Relaxed point defects in CaMg5N4 (P63/mmc)

Each is one defect in a periodic cell, named by the atoms that it adds and removes. Nearby atoms may have rearranged, and its site needn't be the most stable one. Unless it was free, the lattice is the bulk crystal's, which may come from another functional.

One interstitial He atom (Ca8HeMg40N32), relaxed in r2SCAN with the lattice free:
81
Lattice="3.5672 6.1786 0 3.5672 -6.1786 0 0 0 -24.9619" pbc="T T T"
Ca 0 0 -24.954
Ca 3.567 0.002 -24.95
Ca 1.785 3.088 -24.95
Ca 5.349 3.088 -24.95
N 3.567 2.06 -23.35
N 3.567 -4.119 -23.336
N 1.783 -1.03 -23.336
N 5.351 -1.03 -23.336
Mg 3.567 -2.06 -22.793
Mg 1.782 1.029 -22.795
Mg 5.353 1.029 -22.795
Mg 3.567 4.122 -22.795
Mg 3.567 2.06 -21.062
Mg 3.567 -4.118 -21.019
Mg 1.784 -1.03 -21.019
Mg 5.35 -1.03 -21.019
N 3.567 -2.06 -20.646
N 1.789 1.033 -20.646
N 5.345 1.033 -20.646
N 3.567 4.112 -20.646
Mg 3.567 -2.06 -18.71
He 0 0 -18.709
Mg 1.894 1.094 -18.71
Mg 5.24 1.094 -18.71
Mg 3.567 3.991 -18.71
N 3.567 -2.06 -16.774
N 1.789 1.033 -16.774
N 5.345 1.033 -16.774
N 3.567 4.113 -16.774
Mg 3.567 -4.118 -16.401
Mg 1.784 -1.03 -16.401
Mg 5.35 -1.03 -16.401
Mg 3.567 2.06 -16.357
Mg 3.567 -2.06 -14.627
Mg 1.781 1.029 -14.625
Mg 5.353 1.029 -14.625
Mg 3.567 4.122 -14.625
N 3.567 -4.12 -14.083
N 1.783 -1.03 -14.083
N 5.351 -1.03 -14.083
N 3.567 2.06 -14.07
Ca 0 0 -12.465
Ca 3.567 0.002 -12.469
Ca 1.785 3.088 -12.469
Ca 5.349 3.088 -12.469
N 3.567 -2.06 -10.857
N 1.783 1.029 -10.856
N 5.351 1.029 -10.856
N 3.567 4.12 -10.856
Mg 3.567 -4.118 -10.312
Mg 1.784 -1.03 -10.312
Mg 5.35 -1.03 -10.312
Mg 3.567 2.06 -10.312
Mg 3.567 -2.06 -8.54
Mg 1.783 1.03 -8.541
Mg 5.351 1.03 -8.541
Mg 3.567 4.119 -8.541
N 3.567 -4.119 -8.165
N 1.784 -1.03 -8.165
N 5.351 -1.03 -8.165
N 3.567 2.06 -8.166
Mg 3.567 -4.119 -6.229
Mg 1.783 -1.03 -6.229
Mg 5.351 -1.03 -6.229
Mg 3.567 2.06 -6.229
N 3.567 -4.119 -4.292
N 1.784 -1.03 -4.292
N 5.351 -1.03 -4.292
N 3.567 2.06 -4.292
Mg 3.567 -2.06 -3.918
Mg 1.783 1.03 -3.917
Mg 5.351 1.03 -3.917
Mg 3.567 4.119 -3.917
Mg 3.567 -4.118 -2.146
Mg 1.784 -1.03 -2.146
Mg 5.35 -1.03 -2.146
Mg 3.567 2.06 -2.145
N 3.567 -2.06 -1.601
N 1.783 1.03 -1.601
N 5.351 1.03 -1.601
N 3.567 4.12 -1.601
